Relaxed structures from a DFT study of the aqueous cleavage of the Ge-Ge bond of Ge(GeH3)2F-GeH3 (a cluster model of germanium) by water; 3 further explicit waters

They can include metastable forms and fragments. Learned potentials proposed many of the starting structures.

The reactants' complex (1 F, 4 Ge, 17 H and 4 O atoms, singlet), relaxed in B3LYP-D4 in a continuum of water:
26
pbc="F F F"
F 2.994 0.409 -2.324
Ge 1.773 0.163 -0.936
Ge 1.905 2.334 0.181
Ge -0.259 -0.267 -2.23
Ge 2.757 -1.749 0.227
O -3.689 -0.148 0.365
O -1.788 -2.105 0.683
O 0.03 -0.153 1.171
O -1.889 1.795 1.113
H 3.115 3.124 -0.361
H 2.07 2.151 1.702
H 0.625 3.152 -0.082
H -0.639 -1.761 -2.178
H 0.002 0.119 -3.702
H -1.439 0.565 -1.699
H 4.054 -2.195 -0.482
H 1.764 -2.928 0.237
H 3.091 -1.374 1.685
H -3.118 0.62 0.621
H -4.396 -0.169 1.028
H -2.537 -1.472 0.543
H -1.592 -2.458 -0.199
H 0.494 -0.3 2.009
H -0.561 -0.941 1.044
H -1.641 2.421 0.415
H -1.127 1.167 1.166

The products' complex (1 F, 4 Ge, 17 H and 4 O atoms, singlet), relaxed in B3LYP-D4 in a continuum of water:
26
pbc="F F F"
F -2.25 2.556 -1.577
Ge -1.361 1.116 -0.896
Ge -0.56 -0.082 -2.882
Ge -2.879 0.254 0.822
Ge 0.095 -2.536 0.308
O 0.507 1.148 2.505
O -0.001 1.964 -0.048
O 2.476 1.212 -0.901
O 3.016 0.359 1.663
H -1.658 -1.047 -3.359
H 0.715 -0.865 -2.526
H -0.255 0.958 -3.975
H -2.069 -0.57 1.836
H -3.546 1.451 1.524
H -3.947 -0.629 0.156
H -1.208 -2.494 -0.509
H -0.192 -3.12 1.703
H 1.126 -3.421 -0.417
H 0.647 -1.112 0.449
H -0.09 0.402 2.675
H 0.884 1.749 -0.445
H 0.248 1.467 1.603
H 2.335 0.439 -1.469
H 2.739 0.839 -0.022
H 3.1 -0.604 1.732
H 2.127 0.566 2.047

An intermediate (1 F, 4 Ge, 17 H and 4 O atoms, singlet), relaxed in B3LYP-D4 in a continuum of water:
26
pbc="F F F"
F -0.801 1.449 -1.188
Ge -0.88 1.355 0.652
Ge 0.37 3.323 1.385
Ge -3.219 0.788 1.114
Ge -1.186 -2.97 0.282
O 1.741 1.459 -2.203
O 2.327 -0.292 -0.406
O 2.116 -2.64 -1.458
O 0.204 -0.074 0.971
H 1.779 3.244 0.774
H 0.443 3.311 2.92
H -0.363 4.581 0.892
H -3.749 -0.075 -0.041
H -3.272 0.019 2.443
H -4.018 2.098 1.22
H -1.431 -4.233 1.229
H -2.508 -3.182 -0.588
H -0.245 -3.781 -0.744
H 2.162 2.318 -2.042
H 0.801 1.579 -1.947
H 2.276 -1.224 -0.826
H 2.185 0.397 -1.15
H 1.262 -3.027 -1.167
H 2.792 -3.265 -1.151
H 1.49 -0.199 0.199
H -0.274 -0.957 0.831

A reactant or product on its own (1 F, 3 Ge, 7 H and 1 O atoms, singlet), relaxed in B3LYP-D4 in a continuum of water:
12
pbc="F F F"
O -1.99 0.228 -0.799
Ge -0.209 0.213 -0.445
F 0.471 0.876 -2.003
Ge 0.641 -2.082 -0.338
Ge 0.172 1.975 1.207
H -2.267 -0.562 -1.291
H 2.178 -2.042 -0.369
H 0.099 -2.859 -1.55
H 0.154 -2.727 0.97
H -0.319 1.479 2.577
H 1.679 2.272 1.261
H -0.609 3.229 0.779
